Relaxed structures from a DFT study of a C dangling bond (backed by three Si) near the interface of SiO2 on the polar faces of 4H-SiC

They can include metastable forms and reference structures, such as a clean host or a free molecule. Learned potentials proposed many of the starting structures, and made any amorphous part.

A reaction's end (C91H8O63Si120), relaxed in r2SCAN:
282
Lattice="11.0972 0 0 -0.4268 11.089 0 -0.8096 0.6209 25.9901" pbc="T T T"
C 4.06 4.634 0.502
C 4.931 1.633 0.643
C 3.17 7.624 0.624
C 7.96 1.04 0.732
C 0.971 5.3 0.723
C 6.157 6.862 0.696
C 8.275 9.026 0.697
C 10.85 0.11 0.758
C 1.885 2.381 0.755
C 10.012 3.05 0.78
C 7.032 3.888 0.773
C 9.182 6.065 0.81
C 0.182 8.287 0.798
C 5.302 9.814 0.779
C 2.316 10.559 0.753
Si 3.625 2.897 1.23
Si 2.753 5.852 1.167
Si 6.595 2.174 1.344
Si 5.737 5.128 1.29
Si 7.853 7.32 1.348
Si 4.876 8.084 1.329
Si 1.894 8.817 1.338
Si 7.032 10.32 1.266
Si 1.458 0.66 1.374
Si 0.605 3.577 1.379
Si 8.737 4.316 1.385
Si -0.226 6.584 1.431
Si 9.982 9.498 1.372
Si 4.032 11.041 1.357
Si 9.632 1.363 1.49
C 2.75 5.842 3.122
C 6.593 2.15 3.232
C 3.619 2.897 3.159
C 5.728 5.11 3.192
C 7.875 7.318 3.231
C 4.877 8.07 3.213
C 1.904 8.804 3.228
C 7.033 10.31 3.188
C 4.034 11.034 3.237
C 1.467 0.667 3.256
C 9.601 1.386 3.326
C 0.618 3.607 3.258
C 8.735 4.355 3.259
C -0.222 6.57 3.285
C 9.999 9.52 3.255
Si 5.309 3.385 3.839
Si 2.34 4.124 3.818
Si 4.448 6.34 3.821
Si 1.496 7.071 3.848
Si 6.591 8.57 3.833
Si 6.17 0.428 3.857
Si 3.184 1.177 3.853
Si 0.209 1.894 3.917
Si 8.298 2.631 3.887
Si 10.444 4.842 3.888
Si 7.437 5.593 3.852
Si 9.581 7.803 3.885
Si 3.606 9.305 3.862
Si 0.618 10.025 3.876
Si 8.725 10.749 3.895
C 5.312 3.38 5.742
C 2.342 4.124 5.732
C 7.441 5.595 5.744
C 4.453 6.342 5.726
C 1.493 7.072 5.745
C 6.589 8.564 5.734
C 6.169 0.416 5.752
C 3.183 1.172 5.757
C 0.2 1.896 5.792
C 8.296 2.631 5.768
C 10.442 4.848 5.768
C 9.584 7.806 5.768
C 3.607 9.303 5.758
C 0.621 10.029 5.772
C 8.723 10.754 5.777
Si 1.481 0.668 6.403
Si 9.578 1.395 6.386
Si 6.585 2.137 6.377
Si 3.612 2.892 6.386
Si 0.639 3.628 6.381
Si 8.727 4.36 6.373
Si 5.729 5.11 6.361
Si 2.762 5.843 6.382
Si -0.217 6.578 6.372
Si 7.864 7.327 6.363
Si 4.884 8.066 6.371
Si 1.907 8.797 6.389
Si 10.01 9.531 6.399
Si 7.015 10.277 6.395
Si 4.036 11.025 6.39
C 5.726 5.113 8.246
C -0.213 6.583 8.249
C 7.862 7.333 8.24
C 1.479 0.671 8.293
C 9.577 1.393 8.26
C 6.581 2.128 8.262
C 3.613 2.887 8.286
C 0.644 3.629 8.261
C 8.73 4.359 8.251
C 2.759 5.843 8.281
C 4.886 8.065 8.267
C 1.906 8.798 8.281
C 10.011 9.537 8.284
C 7.014 10.281 8.288
C 4.034 11.022 8.288
Si 6.992 3.859 8.842
Si 9.162 6.116 8.832
Si 7.874 0.919 8.919
Si 4.882 1.653 8.942
Si 1.909 2.402 8.928
Si 10.039 3.108 8.855
Si 4.033 4.61 8.921
Si 1.052 5.348 8.915
Si 6.164 6.833 8.893
Si 3.188 7.567 8.92
Si 0.197 8.302 8.906
Si 8.296 9.047 8.908
Si 5.308 9.785 8.925
Si 2.331 10.524 8.919
Si -0.665 11.268 8.912
C 10.05 3.097 10.718
C 6.984 3.851 10.695
C 9.161 6.121 10.682
C 7.877 0.924 10.831
C 1.907 2.411 10.836
C 4.037 4.611 10.83
C 1.05 5.345 10.826
C 6.165 6.832 10.792
C 3.192 7.57 10.828
C 0.192 8.297 10.798
C 8.295 9.047 10.804
C 5.309 9.786 10.831
C 2.326 10.526 10.809
C -0.669 11.276 10.805
C 4.879 1.652 10.873
Si 8.731 4.357 11.113
Si 1.471 0.677 11.418
Si 5.77 5.094 11.399
Si -0.259 6.564 11.408
Si 7.881 7.301 11.399
Si 1.895 8.801 11.428
Si 10.012 9.545 11.407
Si 7.019 10.281 11.449
Si 9.586 1.428 11.461
Si 6.605 2.166 11.459
Si 3.6 2.903 11.507
Si 0.603 3.624 11.465
Si 2.763 5.846 11.464
Si 4.9 8.062 11.472
Si 4.021 11 11.486
C 8.737 4.341 12.838
C 1.475 0.679 13.276
C 5.813 5.082 13.281
C -0.287 6.536 13.311
C 7.899 7.273 13.297
C 1.877 8.799 13.304
C 10.015 9.561 13.278
C 7.019 10.282 13.339
C 9.583 1.455 13.442
C 6.618 2.178 13.394
C 0.564 3.628 13.42
C 2.781 5.861 13.371
C 4.917 8.056 13.417
C 4.018 10.982 13.409
C 3.581 2.922 13.472
Si 7.634 5.44 13.813
Si 8.354 2.881 13.896
Si 10.194 4.795 13.866
Si 4.552 6.3 13.936
Si 1.419 7.075 13.91
Si 9.594 7.818 13.863
Si 0.616 10.047 13.899
Si 8.728 10.78 13.943
Si 6.167 0.429 13.975
Si 3.162 1.149 13.973
Si 0.224 1.876 14.005
Si 5.346 3.414 13.974
Si 6.66 8.529 13.977
Si 3.555 9.218 14.044
Si 2.245 4.197 14.054
C 8.717 4.409 15.164
H 1.258 7.149 15.357
O 9.536 7.952 15.495
O 0.67 10.216 15.547
O 6.052 0.435 15.592
O 2.958 1.03 15.606
O 5.508 3.624 15.608
O 4.789 6.164 15.567
O 6.986 8.569 15.612
O 8.732 10.525 15.577
O 0.429 1.663 15.667
O 1.992 4.481 15.673
O 3.325 8.944 15.662
Si 8.484 9.014 16.147
Si 1.532 0.549 16.235
H 8.697 4.45 16.25
Si 5.183 4.914 16.534
H 10.395 1.751 17.102
Si 2.396 5.132 17.111
O 2.44 6.748 17.108
Si 3.078 8.245 17.122
Si 6.216 0.749 17.154
O 7.441 1.789 17.32
O 3.877 4.567 17.423
O 6.274 5.282 17.664
O 8.753 8.966 17.715
O 4.878 1.454 17.756
O 4.541 8.178 17.794
O 1.225 11.508 17.836
O 6.078 10.407 17.874
O 10.007 1.527 17.96
O 2.089 9.106 18.075
O 1.496 4.58 18.338
Si 8.599 2.156 18.388
O 8.721 3.777 18.52
Si 5.577 9.067 18.643
O 8.949 6.485 18.703
Si 8.389 7.991 18.948
Si 1.476 10.327 18.948
O 6.777 8.067 19.054
Si 4.553 2.215 19.155
O 2.991 2.601 19.29
Si 5.882 5.04 19.261
O 5.489 3.483 19.42
Si 8.701 5.08 19.487
O 0.059 10.019 19.65
Si 1.879 3.702 19.662
H 4.83 5.934 19.734
O 8.149 1.456 19.779
O 4.848 9.554 19.987
O 7.228 5.233 20.142
O 0.524 2.996 20.204
O 2.501 10.669 20.178
O 4.966 1.163 20.302
O 9.045 8.588 20.285
O 9.802 4.873 20.646
Si 4.054 10.764 20.679
Si 10.088 9.697 20.82
O 2.431 4.654 20.884
Si 8.662 1.17 21.28
Si -0.521 3.605 21.299
O 9.249 10.992 21.31
O 9.514 2.481 21.73
O 1.05 6.705 21.753
O -0.229 9.035 22.078
O 7.345 0.932 22.213
Si 1.647 5.254 22.179
O 4.516 10.665 22.231
O 0.405 4.224 22.501
Si 0.193 7.644 22.758
Si 5.619 11.523 23.071
O 9.963 6.802 23.201
O 2.529 5.518 23.511
O 5.218 1.572 23.833
O 1.14 7.92 24.049
O 8.832 4.463 24.097
O 4.104 3.702 24.221
O 9.767 2.034 24.316
O 5.081 5.989 24.31
O 3.935 8.181 24.266
O 6.677 8.246 24.276
O 2.388 10.117 24.332
O 8.707 10.377 24.33
O 6.158 10.653 24.309
O -0.001 11.236 24.329
O 2.618 1.584 24.364
Si 9.59 5.88 24.469
Si 3.677 5.178 24.607
Si 4.072 2.206 24.75
Si 5.321 7.513 24.818
Si 2.441 8.561 24.765
Si 7.315 9.67 24.834
Si 1.498 11.319 24.901
Si 9.632 11.627 24.884
Si 8.798 3.124 25.043
O 7.446 2.141 25.322
O -0.093 5.665 25.282
O 8.548 6.766 25.352
H 0.994 3.013 25.649
H 6.254 4.497 25.669
H -0.647 8.861 25.693
H 4.46 10.446 25.676

A reaction's end (C91H8O63Si120), relaxed in r2SCAN:
282
Lattice="11.0972 0 0 -0.4268 11.089 0 -0.8096 0.6209 25.9901" pbc="T T T"
C 4.087 4.599 0.493
C 4.938 1.616 0.641
C 3.278 7.527 0.63
C 7.96 1.039 0.73
C 0.975 5.311 0.712
C 6.209 6.836 0.689
C 8.267 9.028 0.692
C 2.302 10.597 0.746
C 10.845 0.117 0.756
C 1.885 2.402 0.752
C 10.011 3.053 0.779
C 7.046 3.881 0.775
C 9.202 6.06 0.813
C 0.139 8.305 0.758
C 5.304 9.806 0.776
Si 3.635 2.878 1.228
Si 2.768 5.764 1.157
Si 6.601 2.17 1.346
Si 5.757 5.115 1.291
Si 7.89 7.316 1.348
Si 4.981 8.064 1.326
Si 9.991 9.478 1.344
Si 7.039 10.322 1.265
Si 1.434 0.7 1.374
Si 0.596 3.594 1.377
Si 8.748 4.321 1.395
Si -0.205 6.646 1.39
Si 1.615 9.004 1.359
Si 4.034 11.032 1.362
Si 9.631 1.365 1.49
H 2.882 7.922 1.587
C 2.751 5.843 3.111
C 6.592 2.152 3.233
C 3.619 2.899 3.157
C 5.731 5.11 3.19
C 7.878 7.322 3.232
C 4.883 8.07 3.205
C 1.899 8.829 3.226
C 7.028 10.315 3.188
C 4.032 11.04 3.236
C 1.46 0.68 3.256
C 9.596 1.393 3.327
C 0.615 3.615 3.257
C 8.734 4.356 3.266
C -0.229 6.571 3.272
C 9.98 9.536 3.258
Si 5.309 3.387 3.84
Si 2.336 4.126 3.818
Si 4.451 6.338 3.817
Si 1.478 7.075 3.833
Si 6.598 8.575 3.837
Si 6.17 0.432 3.858
Si 3.179 1.182 3.854
Si 0.201 1.906 3.919
Si 8.296 2.636 3.89
Si 10.443 4.855 3.886
Si 7.442 5.597 3.853
Si 9.586 7.813 3.88
Si 3.608 9.316 3.857
Si 0.591 10.043 3.889
Si 8.719 10.756 3.899
C 5.31 3.384 5.742
C 2.341 4.128 5.73
C 7.44 5.6 5.745
C 4.452 6.346 5.722
C 1.492 7.079 5.735
C 6.589 8.569 5.736
C 6.166 0.421 5.752
C 3.18 1.176 5.757
C 0.196 1.903 5.795
C 8.293 2.635 5.771
C 10.441 4.854 5.769
C 9.583 7.812 5.768
C 3.607 9.306 5.753
C 0.616 10.037 5.778
C 8.717 10.762 5.783
Si 1.477 0.676 6.406
Si 9.574 1.4 6.391
Si 6.583 2.141 6.379
Si 3.61 2.896 6.386
Si 0.635 3.634 6.382
Si 8.726 4.365 6.374
Si 5.728 5.114 6.36
Si 2.76 5.849 6.377
Si -0.219 6.583 6.368
Si 7.865 7.331 6.364
Si 4.884 8.07 6.369
Si 1.905 8.802 6.385
Si 10.003 9.536 6.401
Si 7.012 10.283 6.398
Si 4.034 11.029 6.389
C 5.724 5.116 8.245
C -0.213 6.588 8.247
C 7.86 7.337 8.241
C 1.476 0.676 8.295
C 9.575 1.397 8.263
C 6.579 2.132 8.263
C 3.611 2.891 8.286
C 0.642 3.634 8.261
C 8.729 4.363 8.252
C 2.757 5.847 8.278
C 4.884 8.068 8.266
C 1.905 8.802 8.278
C 10.008 9.541 8.286
C 7.011 10.285 8.291
C 4.032 11.025 8.287
Si 6.991 3.863 8.843
Si 9.161 6.12 8.832
Si 7.872 0.923 8.922
Si 4.88 1.657 8.943
Si 1.907 2.407 8.929
Si 10.037 3.113 8.857
Si 4.031 4.614 8.92
Si 1.051 5.352 8.914
Si 6.162 6.836 8.893
Si 3.186 7.571 8.919
Si 0.195 8.306 8.905
Si 8.294 9.051 8.91
Si 5.306 9.789 8.926
Si 2.329 10.528 8.919
Si -0.667 11.272 8.915
C 10.048 3.1 10.719
C 6.982 3.853 10.695
C 9.16 6.124 10.683
C 7.875 0.927 10.833
C 1.905 2.414 10.836
C 4.035 4.614 10.829
C 1.049 5.348 10.826
C 6.164 6.834 10.792
C 3.19 7.572 10.827
C 0.191 8.301 10.797
C 8.293 9.05 10.806
C 5.307 9.788 10.832
C 2.324 10.529 10.809
C -0.671 11.279 10.807
C 4.877 1.655 10.873
Si 8.729 4.36 11.114
Si 1.47 0.68 11.419
Si 5.768 5.097 11.4
Si -0.26 6.566 11.408
Si 7.879 7.304 11.4
Si 1.894 8.804 11.428
Si 10.011 9.548 11.408
Si 9.584 1.431 11.463
Si 6.603 2.168 11.46
Si 3.598 2.906 11.508
Si 0.601 3.627 11.466
Si 2.762 5.849 11.464
Si 4.899 8.064 11.473
Si 7.017 10.284 11.451
Si 4.019 11.002 11.487
C 8.735 4.343 12.839
C 1.474 0.681 13.277
C 5.812 5.084 13.282
C -0.288 6.538 13.311
C 7.898 7.275 13.298
C 1.875 8.8 13.304
C 10.013 9.563 13.279
C 7.018 10.283 13.342
C 9.581 1.456 13.444
C 6.616 2.18 13.395
C 0.562 3.63 13.421
C 2.78 5.863 13.371
C 4.916 8.058 13.418
C 4.016 10.984 13.41
C 3.58 2.924 13.472
Si 7.633 5.442 13.814
Si 8.352 2.883 13.897
Si 10.192 4.797 13.867
Si 4.551 6.301 13.937
Si 1.418 7.077 13.91
Si 9.593 7.819 13.864
Si 0.615 10.049 13.9
Si 8.726 10.781 13.947
Si 6.165 0.431 13.977
Si 3.161 1.15 13.975
Si 0.223 1.878 14.007
Si 5.344 3.415 13.975
Si 6.659 8.53 13.979
Si 3.554 9.219 14.044
Si 2.244 4.199 14.055
C 8.715 4.411 15.165
H 1.258 7.151 15.357
O 9.536 7.951 15.496
O 0.669 10.216 15.547
O 6.046 0.436 15.593
O 2.957 1.031 15.608
O 5.506 3.624 15.609
O 4.786 6.163 15.568
O 6.986 8.568 15.614
O 8.731 10.524 15.58
O 0.429 1.664 15.669
O 1.99 4.481 15.673
O 3.325 8.942 15.662
Si 1.53 0.548 16.237
Si 8.484 9.012 16.15
H 8.695 4.452 16.251
Si 5.181 4.913 16.536
H 10.394 1.751 17.104
Si 2.394 5.13 17.112
O 2.439 6.747 17.11
Si 3.081 8.242 17.122
Si 6.215 0.744 17.156
O 7.439 1.785 17.32
O 3.875 4.565 17.424
O 6.271 5.28 17.666
O 8.755 8.959 17.718
O 4.877 1.443 17.765
O 4.547 8.17 17.789
O 1.222 11.504 17.838
O 6.084 10.4 17.868
O 10.006 1.522 17.96
O 2.096 9.105 18.076
O 1.493 4.576 18.337
Si 8.597 2.147 18.391
O 8.716 3.769 18.526
Si 5.58 9.061 18.639
O 8.947 6.476 18.704
Si 1.476 10.322 18.949
Si 8.393 7.983 18.952
O 6.781 8.065 19.059
Si 4.551 2.21 19.161
O 2.988 2.598 19.292
Si 5.879 5.035 19.263
O 5.487 3.478 19.421
Si 8.698 5.072 19.492
Si 1.874 3.698 19.663
H 4.827 5.928 19.736
O 0.062 10.006 19.653
O 8.147 1.441 19.778
O 4.844 9.552 19.976
O 7.224 5.229 20.145
O 0.519 2.989 20.203
O 2.498 10.666 20.18
O 4.96 1.161 20.314
O 9.056 8.572 20.29
O 9.796 4.863 20.652
Si 4.052 10.757 20.678
Si -1.001 9.684 20.828
O 2.422 4.651 20.885
Si 8.661 1.153 21.279
Si -0.526 3.593 21.301
O 9.252 10.978 21.307
O 9.511 2.465 21.728
O 1.044 6.696 21.776
O -0.217 9.031 22.089
O 7.343 0.908 22.208
Si 1.639 5.241 22.184
O 4.514 10.64 22.228
O 0.401 4.208 22.503
Si 0.19 7.641 22.782
Si 5.618 11.501 23.066
O 9.955 6.806 23.211
O 2.529 5.484 23.517
O 5.21 1.55 23.819
O 8.84 4.449 24.078
O 1.166 7.9 24.059
O 4.153 3.694 24.22
O 9.758 2.03 24.318
O 5.08 5.997 24.29
O 3.926 8.184 24.327
O 6.678 8.251 24.255
O 8.686 10.4 24.302
O 6.144 10.643 24.317
O -0.006 11.271 24.294
O 2.619 1.601 24.363
O 2.383 10.134 24.36
Si 9.573 5.876 24.471
Si 3.695 5.163 24.595
Si 4.084 2.198 24.745
Si 5.339 7.509 24.815
Si 2.426 8.585 24.773
Si 7.321 9.671 24.828
Si 1.475 11.344 24.888
Si 9.628 11.617 24.88
Si 8.796 3.122 25.038
O 7.436 2.146 25.323
O -0.107 5.661 25.28
O 8.484 6.704 25.347
H 0.989 3.031 25.647
H 6.27 4.493 25.671
H 4.472 10.443 25.674

A reaction's end (C91H8O63Si120), relaxed in HSE06:
282
Lattice="11.0972 0 0 -0.4268 11.089 0 -0.8096 0.6209 25.9901" pbc="T T T"
C 4.057 4.634 0.515
C 3.166 7.625 0.639
C 7.963 1.048 0.745
C 4.934 1.633 0.66
C 0.968 5.3 0.735
C 6.153 6.863 0.714
C 8.271 9.032 0.714
C 10.85 0.114 0.782
C 1.886 2.381 0.774
C 10.013 3.052 0.805
C 7.031 3.891 0.791
C 9.183 6.068 0.816
C 0.181 8.29 0.817
C 5.304 9.817 0.793
C 2.317 10.561 0.774
Si 3.627 2.897 1.245
Si 2.75 5.852 1.182
Si 5.734 5.129 1.304
Si 4.874 8.086 1.343
Si 7.032 10.327 1.284
Si 1.458 0.662 1.395
Si 6.596 2.176 1.364
Si 0.606 3.579 1.399
Si 8.736 4.32 1.403
Si -0.227 6.585 1.448
Si 7.852 7.322 1.359
Si 1.893 8.819 1.356
Si 9.98 9.5 1.389
Si 4.034 11.043 1.374
Si 9.632 1.365 1.512
C 2.749 5.843 3.133
C 6.593 2.151 3.247
C 3.62 2.898 3.171
C 5.726 5.111 3.203
C 7.874 7.319 3.241
C 4.876 8.072 3.225
C 1.904 8.805 3.242
C 7.033 10.313 3.2
C 1.468 0.668 3.272
C 9.601 1.388 3.344
C 0.619 3.609 3.274
C 8.734 4.357 3.273
C -0.223 6.572 3.299
C 9.998 9.521 3.269
C 4.034 11.036 3.251
Si 2.341 4.125 3.829
Si 4.447 6.341 3.83
Si 6.59 8.572 3.841
Si 6.17 0.429 3.869
Si 3.184 1.179 3.864
Si 0.21 1.895 3.93
Si 8.297 2.633 3.898
Si 5.308 3.387 3.85
Si 10.444 4.844 3.9
Si 7.436 5.595 3.861
Si 1.496 7.072 3.858
Si 9.58 7.804 3.895
Si 3.605 9.307 3.872
Si 0.617 10.026 3.888
Si 8.724 10.75 3.907
C 5.312 3.381 5.748
C 2.343 4.125 5.738
C 4.452 6.343 5.732
C 6.589 8.566 5.739
C 6.169 0.416 5.759
C 3.184 1.173 5.764
C 0.2 1.897 5.801
C 8.296 2.632 5.776
C 10.442 4.849 5.776
C 7.441 5.596 5.75
C 1.493 7.073 5.751
C 9.584 7.807 5.775
C 3.606 9.304 5.764
C 0.621 10.029 5.78
C 8.723 10.754 5.785
Si 1.481 0.668 6.407
Si 9.578 1.395 6.389
Si 6.584 2.137 6.381
Si 3.612 2.893 6.39
Si 0.64 3.629 6.384
Si 8.727 4.361 6.376
Si 5.728 5.111 6.363
Si 2.762 5.844 6.386
Si -0.216 6.578 6.374
Si 7.863 7.328 6.365
Si 4.884 8.067 6.373
Si 1.907 8.798 6.393
Si 10.01 9.531 6.403
Si 7.014 10.277 6.4
Si 4.036 11.026 6.394
C 5.725 5.113 8.245
C -0.212 6.583 8.248
C 7.861 7.334 8.239
C 1.479 0.671 8.295
C 9.576 1.392 8.26
C 6.58 2.127 8.262
C 3.613 2.886 8.287
C 0.645 3.629 8.26
C 8.731 4.359 8.252
C 2.759 5.843 8.282
C 4.886 8.065 8.267
C 1.907 8.798 8.281
C 10.011 9.536 8.285
C 7.013 10.281 8.289
C 4.034 11.022 8.289
Si 6.991 3.859 8.836
Si 9.162 6.117 8.825
Si 7.874 0.919 8.918
Si 4.882 1.653 8.942
Si 1.91 2.402 8.927
Si 10.04 3.107 8.85
Si 4.033 4.609 8.919
Si 1.053 5.347 8.912
Si 6.163 6.833 8.89
Si 3.188 7.567 8.918
Si 0.198 8.302 8.903
Si 8.296 9.047 8.905
Si 5.308 9.785 8.924
Si 2.332 10.524 8.918
Si -0.664 11.267 8.91
C 10.053 3.094 10.709
C 6.982 3.849 10.685
C 9.162 6.122 10.672
C 7.878 0.924 10.826
C 1.907 2.411 10.83
C 4.038 4.61 10.823
C 1.052 5.343 10.819
C 6.165 6.831 10.784
C 3.193 7.568 10.821
C 0.193 8.296 10.791
C 8.295 9.046 10.797
C 5.308 9.785 10.826
C 2.327 10.525 10.804
C -0.669 11.275 10.799
C 4.879 1.651 10.868
Si 8.732 4.355 11.091
Si 1.471 0.676 11.408
Si 5.771 5.094 11.388
Si -0.258 6.561 11.396
Si 7.881 7.3 11.387
Si 1.896 8.8 11.418
Si 10.013 9.543 11.395
Si 7.019 10.281 11.44
Si 9.586 1.427 11.454
Si 6.605 2.165 11.451
Si 3.6 2.902 11.501
Si 0.603 3.622 11.457
Si 2.764 5.844 11.453
Si 4.901 8.061 11.464
Si 4.021 10.999 11.481
C 8.739 4.338 12.813
C 1.475 0.678 13.264
C 5.817 5.081 13.266
C -0.286 6.531 13.295
C 7.9 7.268 13.28
C 1.877 8.796 13.291
C 10.016 9.558 13.262
C 7.019 10.28 13.327
C 9.582 1.453 13.428
C 6.62 2.178 13.381
C 0.563 3.626 13.408
C 2.784 5.859 13.356
C 4.918 8.055 13.404
C 4.019 10.98 13.403
C 3.581 2.922 13.461
Si 10.193 4.792 13.842
Si 7.638 5.436 13.789
Si 9.595 7.813 13.843
Si 8.355 2.881 13.872
Si 4.555 6.298 13.919
Si 1.42 7.071 13.892
Si 0.617 10.046 13.882
Si 8.728 10.774 13.927
Si 6.169 0.43 13.965
Si 3.16 1.147 13.961
Si 0.224 1.873 13.991
Si 5.348 3.415 13.958
Si 2.245 4.197 14.04
Si 6.664 8.526 13.958
Si 3.554 9.214 14.033
C 8.719 4.407 15.13
H 1.26 7.142 15.339
O 4.792 6.161 15.547
O 9.539 7.942 15.472
O 0.669 10.213 15.525
O 6.062 0.446 15.581
O 2.95 1.028 15.59
O 5.511 3.63 15.588
O 6.992 8.56 15.587
O 3.324 8.939 15.65
O 8.735 10.511 15.557
O 0.425 1.656 15.651
O 1.989 4.486 15.656
Si 8.488 9.001 16.121
Si 1.526 0.543 16.216
H 8.702 4.447 16.215
Si 5.181 4.914 16.515
Si 6.214 0.752 17.145
H 10.392 1.766 17.087
Si 2.396 5.136 17.091
O 2.439 6.751 17.085
Si 3.071 8.247 17.11
O 7.445 1.776 17.326
O 3.875 4.571 17.399
O 4.881 1.466 17.741
O 6.264 5.277 17.65
O 8.749 8.944 17.688
O 4.526 8.191 17.796
O 1.219 11.492 17.816
O 10.013 1.55 17.947
O 6.058 10.409 17.862
O 2.073 9.096 18.06
O 1.504 4.593 18.325
Si 8.602 2.159 18.385
O 8.708 3.78 18.51
Si 5.57 9.073 18.639
O 8.941 6.48 18.709
Si 8.384 7.988 18.933
Si 1.474 10.319 18.934
O 6.774 8.075 19.039
Si 4.545 2.22 19.139
Si 5.869 5.039 19.244
O 2.985 2.609 19.274
O 5.473 3.488 19.412
Si 8.687 5.074 19.485
Si 1.881 3.715 19.648
H 4.821 5.938 19.715
O 0.067 10.02 19.657
O 8.172 1.462 19.781
O 4.86 9.559 19.991
O 7.211 5.23 20.129
O 0.525 3.013 20.185
O 2.509 10.659 20.154
O 4.954 1.166 20.282
O 9.045 8.595 20.259
O 9.777 4.851 20.648
Si 4.055 10.769 20.668
Si 10.089 9.688 20.815
O 2.433 4.659 20.874
Si 8.674 1.164 21.28
Si -0.516 3.6 21.29
O 9.245 10.976 21.31
O 9.544 2.458 21.735
O 1.056 6.697 21.766
O -0.242 9.011 22.071
O 7.349 0.939 22.206
Si 1.656 5.245 22.176
O 4.518 10.686 22.219
O 0.414 4.218 22.485
Si 0.197 7.634 22.766
Si 5.624 11.531 23.065
O 9.976 6.79 23.225
O 2.535 5.493 23.512
O 5.224 1.571 23.844
O 1.147 7.921 24.05
O 8.833 4.462 24.131
O 4.121 3.701 24.245
O 9.755 2.033 24.341
O 5.072 5.997 24.327
O 3.932 8.188 24.289
O 6.673 8.25 24.306
O 6.166 10.654 24.297
O 2.628 1.584 24.386
O 2.378 10.119 24.353
O 8.711 10.379 24.361
O -0.001 11.254 24.355
Si 9.592 5.877 24.494
Si 3.678 5.175 24.618
Si 4.082 2.204 24.765
Si 5.314 7.518 24.839
Si 2.437 8.565 24.78
Si 7.312 9.678 24.85
Si 1.498 11.325 24.923
Si 9.631 11.631 24.91
Si 8.796 3.123 25.072
O -0.098 5.669 25.314
O 7.446 2.145 25.36
O 8.554 6.764 25.375
H 0.994 3.01 25.671
H 6.251 4.499 25.687
H -0.648 8.866 25.714
H 4.465 10.449 25.691
